Relaxed surfaces of Co3Cu (R-3m)

Miller indices refer to the conventional cell with roughly a = 2.5 Å, c = 49.2 Å. A slab's termination, or an adsorbate's site, needn't be the most stable one. Unless it was free, the lattice is the bulk crystal's, which may come from another functional.

A (0001) slab (12 Co and 4 Cu atoms), relaxed in r2SCAN:
16
Lattice="2.4872 0 0 -1.2436 2.154 0 0 0 44.7899" pbc="T T F"
Cu 0 0 7.102
Co 1.244 0.718 9.181
Co 0 1.436 11.165
Co 0 0 13.198
Co 1.244 0.718 15.219
Co 0 1.436 17.253
Co 0 0 19.244
Cu 1.244 0.718 21.348
Cu 0 1.436 23.442
Co 0 0 25.546
Co 1.244 0.718 27.537
Co 0 1.436 29.571
Co 0 0 31.593
Co 1.244 0.718 33.624
Co 0 1.436 35.609
Cu 0 0 37.688

A (0001) slab with H added as an adsorbate (48 Co, 16 Cu and 1 H atoms), relaxed in r2SCAN with the first 56 atoms held:
65
Lattice="4.9744 0 0 -2.4872 4.3079 0 0 0 44.7899" pbc="T T F"
Cu 0 0 5.852
Cu 2.487 0 5.852
Cu -1.244 2.154 5.852
Cu 1.244 2.154 5.852
Co 1.244 0.718 7.931
Co 3.731 0.718 7.931
Co 0 2.872 7.931
Co 2.487 2.872 7.931
Co 0 1.436 9.915
Co 2.487 1.436 9.915
Co -1.244 3.59 9.915
Co 1.244 3.59 9.915
Co 0 0 11.948
Co 2.487 0 11.948
Co -1.244 2.154 11.948
Co 1.244 2.154 11.948
Co 1.244 0.718 13.969
Co 3.731 0.718 13.969
Co 0 2.872 13.969
Co 2.487 2.872 13.969
Co 0 1.436 16.003
Co 2.487 1.436 16.003
Co -1.244 3.59 16.003
Co 1.244 3.59 16.003
Co 0 0 17.994
Co 2.487 0 17.994
Co -1.244 2.154 17.994
Co 1.244 2.154 17.994
Cu 1.244 0.718 20.098
Cu 3.731 0.718 20.098
Cu 0 2.872 20.098
Cu 2.487 2.872 20.098
Cu 0 1.436 22.192
Cu 2.487 1.436 22.192
Cu -1.244 3.59 22.192
Cu 1.244 3.59 22.192
Co 0 0 24.296
Co 2.487 0 24.296
Co -1.244 2.154 24.296
Co 1.244 2.154 24.296
Co 1.244 0.718 26.287
Co 3.731 0.718 26.287
Co 0 2.872 26.287
Co 2.487 2.872 26.287
Co 0 1.436 28.321
Co 2.487 1.436 28.321
Co -1.244 3.59 28.321
Co 1.244 3.59 28.321
Co 0 0 30.343
Co 2.487 0 30.343
Co -1.244 2.154 30.343
Co 1.244 2.154 30.343
Co 1.244 0.718 32.374
Co 3.731 0.718 32.374
Co 0 2.872 32.374
Co 2.487 2.872 32.374
Co 2.486 1.438 34.341
Co -1.248 3.587 34.341
Co 1.245 3.587 34.341
Co -0.002 1.435 34.442
Cu -0.002 4.307 36.388
Cu 1.249 2.157 36.478
Cu 3.721 2.158 36.479
Cu 2.485 4.297 36.479
H 2.485 2.871 37.465

A (0001) slab with H added as an adsorbate (48 Co, 16 Cu and 1 H atoms), relaxed in r2SCAN with the first 56 atoms held:
65
Lattice="4.9744 0 0 -2.4872 4.3079 0 0 0 44.7899" pbc="T T F"
Cu 0 0 5.852
Cu 2.487 0 5.852
Cu -1.244 2.154 5.852
Cu 1.244 2.154 5.852
Co 1.244 0.718 7.931
Co 3.731 0.718 7.931
Co 0 2.872 7.931
Co 2.487 2.872 7.931
Co 0 1.436 9.915
Co 2.487 1.436 9.915
Co -1.244 3.59 9.915
Co 1.244 3.59 9.915
Co 0 0 11.948
Co 2.487 0 11.948
Co -1.244 2.154 11.948
Co 1.244 2.154 11.948
Co 1.244 0.718 13.969
Co 3.731 0.718 13.969
Co 0 2.872 13.969
Co 2.487 2.872 13.969
Co 0 1.436 16.003
Co 2.487 1.436 16.003
Co -1.244 3.59 16.003
Co 1.244 3.59 16.003
Co 0 0 17.994
Co 2.487 0 17.994
Co -1.244 2.154 17.994
Co 1.244 2.154 17.994
Cu 1.244 0.718 20.098
Cu 3.731 0.718 20.098
Cu 0 2.872 20.098
Cu 2.487 2.872 20.098
Cu 0 1.436 22.192
Cu 2.487 1.436 22.192
Cu -1.244 3.59 22.192
Cu 1.244 3.59 22.192
Co 0 0 24.296
Co 2.487 0 24.296
Co -1.244 2.154 24.296
Co 1.244 2.154 24.296
Co 1.244 0.718 26.287
Co 3.731 0.718 26.287
Co 0 2.872 26.287
Co 2.487 2.872 26.287
Co 0 1.436 28.321
Co 2.487 1.436 28.321
Co -1.244 3.59 28.321
Co 1.244 3.59 28.321
Co 0 0 30.343
Co 2.487 0 30.343
Co -1.244 2.154 30.343
Co 1.244 2.154 30.343
Co 1.244 0.718 32.374
Co 3.731 0.718 32.374
Co 0 2.872 32.374
Co 2.487 2.872 32.374
Co 0 1.436 34.314
Co 2.487 1.436 34.38
Co -1.243 3.59 34.38
Co 1.243 3.59 34.38
Cu 2.487 0 36.426
Cu 0 0.011 36.464
Cu -1.234 2.148 36.464
Cu 1.234 2.148 36.464
H 0 1.436 37.457

A (0001) slab with S added as an adsorbate (48 Co, 16 Cu and 1 S atoms, net moment 0.4 μB), relaxed in r2SCAN with the first 56 atoms held:
65
Lattice="4.9744 0 0 -2.4872 4.3079 0 0 0 44.7899" pbc="T T F"
Cu 0 0 5.852
Cu 2.487 0 5.852
Cu -1.244 2.154 5.852
Cu 1.244 2.154 5.852
Co 1.244 0.718 7.931
Co 3.731 0.718 7.931
Co 0 2.872 7.931
Co 2.487 2.872 7.931
Co 0 1.436 9.915
Co 2.487 1.436 9.915
Co -1.244 3.59 9.915
Co 1.244 3.59 9.915
Co 0 0 11.948
Co 2.487 0 11.948
Co -1.244 2.154 11.948
Co 1.244 2.154 11.948
Co 1.244 0.718 13.969
Co 3.731 0.718 13.969
Co 0 2.872 13.969
Co 2.487 2.872 13.969
Co 0 1.436 16.003
Co 2.487 1.436 16.003
Co -1.244 3.59 16.003
Co 1.244 3.59 16.003
Co 0 0 17.994
Co 2.487 0 17.994
Co -1.244 2.154 17.994
Co 1.244 2.154 17.994
Cu 1.244 0.718 20.098
Cu 3.731 0.718 20.098
Cu 0 2.872 20.098
Cu 2.487 2.872 20.098
Cu 0 1.436 22.192
Cu 2.487 1.436 22.192
Cu -1.244 3.59 22.192
Cu 1.244 3.59 22.192
Co 0 0 24.296
Co 2.487 0 24.296
Co -1.244 2.154 24.296
Co 1.244 2.154 24.296
Co 1.244 0.718 26.287
Co 3.731 0.718 26.287
Co 0 2.872 26.287
Co 2.487 2.872 26.287
Co 0 1.436 28.321
Co 2.487 1.436 28.321
Co -1.244 3.59 28.321
Co 1.244 3.59 28.321
Co 0 0 30.343
Co 2.487 0 30.343
Co -1.244 2.154 30.343
Co 1.244 2.154 30.343
Co 1.244 0.718 32.374
Co 3.731 0.718 32.374
Co 0 2.872 32.374
Co 2.487 2.872 32.374
Co 0 1.436 34.417
Co 2.487 1.44 34.353
Co -1.247 3.588 34.353
Co 1.247 3.588 34.353
Cu 2.487 0 36.434
Cu 0 0.027 36.479
Cu -1.22 2.14 36.479
Cu 1.22 2.14 36.479
S 2.487 2.872 38.13

A (0001) slab with S added as an adsorbate (48 Co, 16 Cu and 1 S atoms, net moment 0.4 μB), relaxed in r2SCAN with the first 56 atoms held:
65
Lattice="4.9744 0 0 -2.4872 4.3079 0 0 0 44.7899" pbc="T T F"
Cu 0 0 5.852
Cu 2.487 0 5.852
Cu -1.244 2.154 5.852
Cu 1.244 2.154 5.852
Co 1.244 0.718 7.931
Co 3.731 0.718 7.931
Co 0 2.872 7.931
Co 2.487 2.872 7.931
Co 0 1.436 9.915
Co 2.487 1.436 9.915
Co -1.244 3.59 9.915
Co 1.244 3.59 9.915
Co 0 0 11.948
Co 2.487 0 11.948
Co -1.244 2.154 11.948
Co 1.244 2.154 11.948
Co 1.244 0.718 13.969
Co 3.731 0.718 13.969
Co 0 2.872 13.969
Co 2.487 2.872 13.969
Co 0 1.436 16.003
Co 2.487 1.436 16.003
Co -1.244 3.59 16.003
Co 1.244 3.59 16.003
Co 0 0 17.994
Co 2.487 0 17.994
Co -1.244 2.154 17.994
Co 1.244 2.154 17.994
Cu 1.244 0.718 20.098
Cu 3.731 0.718 20.098
Cu 0 2.872 20.098
Cu 2.487 2.872 20.098
Cu 0 1.436 22.192
Cu 2.487 1.436 22.192
Cu -1.244 3.59 22.192
Cu 1.244 3.59 22.192
Co 0 0 24.296
Co 2.487 0 24.296
Co -1.244 2.154 24.296
Co 1.244 2.154 24.296
Co 1.244 0.718 26.287
Co 3.731 0.718 26.287
Co 0 2.872 26.287
Co 2.487 2.872 26.287
Co 0 1.436 28.321
Co 2.487 1.436 28.321
Co -1.244 3.59 28.321
Co 1.244 3.59 28.321
Co 0 0 30.343
Co 2.487 0 30.343
Co -1.244 2.154 30.343
Co 1.244 2.154 30.343
Co 1.244 0.718 32.374
Co 3.731 0.718 32.374
Co 0 2.872 32.374
Co 2.487 2.872 32.374
Co 0 1.436 34.343
Co 2.487 1.439 34.378
Co -1.246 3.589 34.378
Co 1.246 3.589 34.378
Cu 2.487 0 36.459
Cu 1.259 2.163 36.48
Cu 3.715 2.163 36.48
Cu 2.487 4.29 36.48
S 0 1.436 38.144
